Relaxed structures from a DFT study of a stack of WSe2, MoSe2 and WSe2 (bottom to top) in AbA BcB CbC stacking; sites lettered from the bottom, anions in capitals, strained to a common lattice

They can include metastable forms, forms that only their symmetry keeps from distorting, and reference structures, such as a clean host or a free molecule. Many lattices were held, and may come from another functional.

A free-standing sheet (1 Mo, 6 Se and 2 W atoms), relaxed in r2SCAN+rVV10:
9
Lattice="2.8604 -1.6514 0 2.8604 1.6514 0 0 0 31" pbc="T T F"
Se 0 0 7.244
W 1.907 0 8.911
Se 0 0 10.579
Se 1.907 0 13.84
Mo 3.814 0 15.5
Se 1.907 0 17.162
Se 3.814 0 20.42
W 1.907 0 22.088
Se 3.814 0 23.755

A free-standing sheet (1 Mo, 6 Se and 2 W atoms), relaxed in rev-vdW-DF2:
9
Lattice="2.8555 -1.6486 0 2.8555 1.6486 0 0 0 31" pbc="T T F"
Se 0 0 7.278
W 1.904 0 8.965
Se 0 0 10.654
Se 1.904 0 13.82
Mo 3.807 0 15.498
Se 1.904 0 17.178
Se 3.807 0 20.347
W 1.904 0 22.036
Se 3.807 0 23.723

A free-standing sheet (1 Mo, 6 Se and 2 W atoms), relaxed in optB86b-vdW:
9
Lattice="2.8534 -1.6474 0 2.8534 1.6474 0 0 0 31" pbc="T T F"
Se 0 0 7.263
W 1.902 0 8.951
Se 0 0 10.641
Se 1.902 0 13.82
Mo 3.805 0 15.499
Se 1.902 0 17.179
Se 3.805 0 20.36
W 1.902 0 22.05
Se 3.805 0 23.737

A free-standing sheet (1 Mo, 6 Se and 2 W atoms), relaxed in LDA:
9
Lattice="2.8144 -1.6249 0 2.8144 1.6249 0 0 0 31" pbc="T T F"
Se 0 0 7.434
W 1.876 0 9.105
Se 0 0 10.78
Se 1.876 0 13.838
Mo 3.753 0 15.499
Se 1.876 0 17.163
Se 3.753 0 20.22
W 1.876 0 21.895
Se 3.753 0 23.566
